Relaxed crystal structures

Sr2Pd6Sb (C2/m), relaxed in r2SCAN:
{"group": "C2/m", "cell": {"a": 10.213, "b": 5.832, "c": 6.299, "beta": 104.89}, "sites": [["Sr", "4i", 0.3622, 0, 0.1728], ["Pd", "4i", 0.1184, 0, 0.6773], ["Pd", "8j", 0.1425, 0.2614, 0.3198], ["Sb", "2a", 0, 0, 0]]}

RbSrPd4 (F-43m), relaxed in r2SCAN:
{"group": "F-43m", "cell": {"a": 7.898}, "sites": [["Sr", "4a", 0, 0, 0], ["Rb", "4c", 0.25, 0.25, 0.25], ["Pd", "16e", 0.6253, 0.6253, 0.6253]]}

CsSrPd4 (F-43m), relaxed in r2SCAN:
{"group": "F-43m", "cell": {"a": 7.976}, "sites": [["Sr", "4a", 0, 0, 0], ["Cs", "4c", 0.25, 0.25, 0.25], ["Pd", "16e", 0.6256, 0.6256, 0.6256]]}

K2Pd6Sb (C2/m), relaxed in r2SCAN:
{"group": "C2/m", "cell": {"a": 10.029, "b": 5.786, "c": 6.447, "beta": 105.3}, "sites": [["K", "4i", 0.3582, 0, 0.1521], ["Pd", "4i", 0.1131, 0, 0.676], ["Pd", "8j", 0.14, 0.2549, 0.3279], ["Sb", "2a", 0, 0, 0]]}

Ba2Pd6Sb (C2/m), relaxed in r2SCAN:
{"group": "C2/m", "cell": {"a": 10.484, "b": 5.95, "c": 6.398, "beta": 105.53}, "sites": [["Ba", "4i", 0.368, 0, 0.1852], ["Pd", "4i", 0.1166, 0, 0.6716], ["Pd", "8j", 0.1472, 0.2586, 0.3186], ["Sb", "2a", 0, 0, 0]]}

Sr2Pd6Tl (C2/m), relaxed in r2SCAN:
{"group": "C2/m", "cell": {"a": 9.978, "b": 5.813, "c": 6.548, "beta": 103.86}, "sites": [["Sr", "4i", 0.3599, 0, 0.1724], ["Pd", "4i", 0.1158, 0, 0.6681], ["Pd", "8j", 0.14, 0.2619, 0.3304], ["Tl", "2a", 0, 0, 0]]}

NaSrPd4 (Cmmm), relaxed in r2SCAN:
{"group": "Cmmm", "cell": {"a": 5.347, "b": 9.916, "c": 4.593}, "sites": [["Sr", "2a", 0, 0, 0], ["Na", "2c", 0.5, 0, 0.5], ["Pd", "4i", 0, 0.293, 0], ["Pd", "4f", 0.25, 0.25, 0.5]]}

RbSrPd4 (F-43m), relaxed in LDA:
{"group": "F-43m", "cell": {"a": 7.705}, "sites": [["Sr", "4a", 0, 0, 0], ["Rb", "4c", 0.25, 0.25, 0.25], ["Pd", "16e", 0.6252, 0.6252, 0.6252]]}

LiSrPd4 (Cmmm), relaxed in LDA:
{"group": "Cmmm", "cell": {"a": 5.297, "b": 8.889, "c": 4.365}, "sites": [["Sr", "2a", 0, 0, 0], ["Li", "2c", 0.5, 0, 0.5], ["Pd", "4i", 0, 0.3293, 0], ["Pd", "4f", 0.25, 0.25, 0.5]]}

NaSrPd4 (Cmmm), relaxed in LDA:
{"group": "Cmmm", "cell": {"a": 5.233, "b": 9.75, "c": 4.507}, "sites": [["Sr", "2a", 0, 0, 0], ["Na", "2c", 0.5, 0, 0.5], ["Pd", "4i", 0, 0.2914, 0], ["Pd", "4f", 0.25, 0.25, 0.5]]}
